Relaxed structures: Fm-3m SrO(100) on Fddd Sc2S3(001)

6 cells of SrO(100) on 2 of Sc2S3(001), with [011] along [100]; the film is strained by +1.4% and −4.9% in the plane and +1.0% along its normal. The learned potential PET-MAD placed the film on the substrate, for up to three pairs of terminations. DFT then relaxed up to 6 Å on each side of the interface, with the rest of the substrate held and the rest of the film rigid, and the same atoms of each slab alone.

The strained slab of Fm-3m SrO(100) alone (42 O and 42 Sr atoms), relaxed in r2SCAN+rVV10:
84
Lattice="-4.2809 6.0181 0 -8.4602 -6.0181 0 0 0 28.8" pbc="T T F"
Sr -8.574 -5.848 6.644
Sr -5.755 -3.841 6.645
Sr -10.714 -2.839 6.645
Sr -2.934 -1.836 6.646
Sr -7.895 -0.832 6.645
Sr -5.074 1.174 6.645
O -8.234 -3.341 6.709
O -5.414 -1.335 6.709
O -10.375 -0.331 6.709
O -2.594 0.671 6.709
O -7.554 1.675 6.709
O -4.734 3.68 6.709
O -8.574 -5.847 9.188
O -5.754 -3.84 9.187
Sr -8.233 -3.339 9.213
O -10.714 -2.838 9.187
O -2.934 -1.835 9.187
Sr -5.414 -1.332 9.214
O -7.894 -0.831 9.187
Sr -10.374 -0.33 9.213
Sr -2.593 0.673 9.214
O -5.074 1.174 9.187
Sr -7.555 1.677 9.214
Sr -4.734 3.682 9.214
Sr -8.573 -5.845 11.803
Sr -5.753 -3.839 11.803
O -8.233 -3.338 11.803
Sr -10.713 -2.836 11.803
Sr -2.933 -1.833 11.803
O -5.413 -1.332 11.803
Sr -7.893 -0.83 11.803
O -10.373 -0.329 11.803
O -2.593 0.674 11.803
Sr -5.073 1.176 11.803
O -7.553 1.677 11.803
O -4.733 3.683 11.803
O -8.573 -5.845 14.402
O -5.753 -3.839 14.402
Sr -8.233 -3.338 14.402
O -10.713 -2.836 14.402
O -2.933 -1.833 14.402
Sr -5.413 -1.332 14.402
O -7.893 -0.83 14.402
Sr -10.373 -0.329 14.402
Sr -2.593 0.674 14.402
O -5.073 1.176 14.402
Sr -7.553 1.677 14.402
Sr -4.733 3.683 14.402
Sr -8.573 -5.845 17.002
Sr -5.753 -3.839 17.002
O -8.233 -3.338 17.002
Sr -10.713 -2.836 17.002
Sr -2.933 -1.833 17.002
O -5.413 -1.332 17.002
Sr -7.893 -0.83 17.002
O -10.373 -0.329 17.002
O -2.593 0.674 17.002
Sr -5.073 1.176 17.002
O -7.553 1.677 17.002
O -4.733 3.683 17.002
O -8.574 -5.847 19.598
O -5.754 -3.841 19.598
Sr -8.233 -3.338 19.601
O -10.714 -2.838 19.598
O -2.934 -1.835 19.598
Sr -5.413 -1.332 19.601
O -7.894 -0.832 19.598
Sr -10.373 -0.329 19.601
Sr -2.593 0.674 19.601
O -5.074 1.175 19.598
Sr -7.553 1.677 19.601
Sr -4.733 3.683 19.601
O -8.235 -3.345 22.098
O -5.415 -1.339 22.098
O -10.376 -0.336 22.098
O -2.595 0.667 22.098
O -7.555 1.67 22.098
O -4.735 3.676 22.098
Sr -8.574 -5.849 22.177
Sr -5.754 -3.843 22.177
Sr -10.715 -2.84 22.177
Sr -2.934 -1.837 22.177
Sr -7.895 -0.834 22.177
Sr -5.075 1.172 22.177
